Relaxed point defects in CdZn3Te4 (I-42m)

Each is one defect in a periodic cell, named by the atoms that it adds and removes. Nearby atoms may have rearranged, and its site needn't be the most stable one. Unless it was free, the lattice is the bulk crystal's, which may come from another functional.

One interstitial H atom (Cd6HTe24Zn18, charge +1), relaxed in r2SCAN+rVV10:
49
Lattice="3.0985 -9.2954 -6.1694 3.0985 9.2954 -6.1694 9.2954 -3.0985 6.1694" pbc="T T T"
Zn 6.204 -3.072 -9.293
Zn 9.38 -0.127 -9.127
Zn 6.09 3.205 -9.141
Te 4.675 -4.673 -7.828
Te 4.701 1.46 -7.751
Te 7.658 -1.523 -7.723
Zn 6.556 -5.828 -6.539
Cd 3.094 -3.058 -6.15
Zn 6.203 0.009 -6.154
Zn 12.394 -0.001 -6.152
Zn 6.192 6.2 -6.158
Cd 9.339 -3.112 -6.133
H 5.543 -7.024 -5.341
Te 13.84 -4.732 -4.576
Te 4.722 -1.457 -4.559
Te 7.693 1.47 -4.578
Te 4.725 4.727 -4.566
Te 7.678 -4.718 -4.512
Te 10.932 -1.469 -4.549
Te 4.511 -7.89 -4.313
Zn 9.33 -6.234 -3.075
Zn 6.172 -3.063 -3.068
Zn 12.386 -3.111 -3.081
Zn 3.059 0 -3.118
Zn 9.296 -0.005 -3.083
Zn 6.234 3.106 -3.128
Zn 12.388 3.099 -3.083
Zn 9.301 6.182 -3.083
Te 4.621 1.588 -1.662
Te 10.755 -10.746 -1.618
Te 7.833 -7.817 -1.589
Te 4.588 -4.558 -1.582
Te 10.758 -4.574 -1.607
Te 1.641 -1.632 -1.615
Te 7.818 -1.618 -1.608
Te 10.772 1.621 -1.616
Te 7.819 4.57 -1.609
Cd 12.31 6.121 -0.101
Cd 6.215 -6.19 0.014
Zn 9.276 -3.103 -0.012
Cd 6.221 -0.004 0.022
Cd 12.388 0.023 0.003
Zn 9.289 3.081 -0.026
Te 10.765 -7.799 1.594
Te 7.829 -4.567 1.61
Te 4.586 -1.634 1.602
Te 10.767 -1.626 1.572
Te 7.838 1.621 1.601
Zn 9.298 -0.039 3.047

One interstitial H atom (Cd6HTe24Zn18, charge -1), loosely relaxed in r2SCAN+rVV10:
49
Lattice="3.0985 -9.2954 -6.1694 3.0985 9.2954 -6.1694 9.2954 -3.0985 6.1694" pbc="T T T"
Zn 6.198 3.095 -9.252
Zn 9.233 -0.06 -9.139
Te 7.543 -1.593 -7.886
Te 4.749 1.449 -7.782
Te 4.692 -4.695 -7.502
Cd 9.22 -3.016 -6.214
Zn 6.272 -0.06 -6.227
Cd 3.123 3.06 -6.192
Cd 9.279 3.114 -6.128
Zn 6.231 -6.213 -6.039
Cd 3.027 -3.026 -6.012
Te 13.81 -4.627 -4.609
Te 10.897 -1.469 -4.562
Te 7.662 1.451 -4.555
Te 4.776 4.668 -4.592
Te 4.725 -7.707 -4.514
Te 7.696 -4.679 -4.498
Te 4.746 -1.42 -4.514
Zn 2.581 5.67 -3.532
Zn 12.37 -3.074 -3.067
Zn 9.309 0.016 -3.068
Zn 6.207 3.079 -3.074
Zn 9.248 -6.181 -2.992
Zn 6.188 -3.074 -3.048
Zn 3.107 -0.008 -3.003
Zn 12.351 3.093 -3.028
Te 10.85 -10.626 -1.726
Te 4.562 -4.558 -1.587
Te 10.768 -4.559 -1.561
Te 1.59 -1.612 -1.55
Te 7.815 -1.595 -1.566
Te 4.561 1.66 -1.559
Te 7.773 4.633 -1.633
Te 7.785 -7.834 -1.549
Te 10.725 1.64 -1.545
Cd 12.32 -12.272 -0.056
Zn 9.333 -9.368 -0.034
Zn 3.105 -3.066 0.033
Zn 9.262 -3.105 0.03
Cd 6.179 0.011 0.04
Zn 9.201 3.193 0
Te 10.818 -1.692 1.608
Te 4.561 -1.595 1.643
Te 7.733 1.72 1.607
Te 10.707 -7.835 1.66
Te 7.793 -4.554 1.656
H 10.906 1.518 1.698
Zn 9.855 0.54 2.612
Zn 6.223 -3.008 3.168

One interstitial H atom (Cd6HTe24Zn18, atomic moments summing to 0.6 μB), loosely relaxed in r2SCAN+rVV10:
49
Lattice="3.0985 -9.2954 -6.1694 3.0985 9.2954 -6.1694 9.2954 -3.0985 6.1694" pbc="T T T"
Zn 6.204 -3.051 -9.302
Zn 9.34 -0.116 -9.127
Zn 6.092 3.149 -9.115
Te 4.728 -4.662 -7.85
Te 7.672 -1.559 -7.69
Te 4.639 1.47 -7.682
Zn 6.394 -6.035 -6.402
Cd 3.132 -3.093 -6.178
Zn 6.204 0.002 -6.161
Cd 9.351 -3.13 -6.107
H 5.48 -7.021 -5.527
Te 13.816 -4.74 -4.592
Te 4.728 -1.468 -4.563
Te 7.727 1.474 -4.609
Te 4.738 4.751 -4.581
Te 7.687 -4.729 -4.54
Te 10.952 -1.461 -4.544
Te 4.4 -7.987 -4.169
Zn 6.276 3.125 -3.169
Zn 9.307 -6.214 -3.089
Zn 6.21 -3.084 -3.1
Zn 12.393 -3.115 -3.073
Zn 3.112 0.029 -3.108
Zn 9.306 -0.001 -3.084
Te 4.674 1.64 -1.722
Te 10.775 -10.742 -1.61
Te 7.849 -7.832 -1.598
Te 10.763 -4.586 -1.596
Te 4.59 -4.548 -1.6
Te 1.65 -1.596 -1.615
Te 7.824 -1.616 -1.607
Te 10.78 1.635 -1.617
Te 7.841 4.591 -1.626
Zn 9.319 -9.286 0.026
Cd 6.233 -6.182 -0.032
Zn 3.107 -3.076 -0.003
Zn 9.287 -3.098 -0.008
Cd 6.187 0.019 -0.023
Zn 9.27 3.077 -0.026
Cd 12.34 6.156 -0.049
Cd 12.342 0.031 0.061
Te 10.794 -7.798 1.612
Te 7.828 -4.566 1.604
Te 4.583 -1.606 1.595
Te 10.738 -1.628 1.619
Te 7.81 1.615 1.587
Zn 9.311 -6.179 3.08
Zn 6.213 -3.079 3.07
Zn 9.295 0.015 3.077
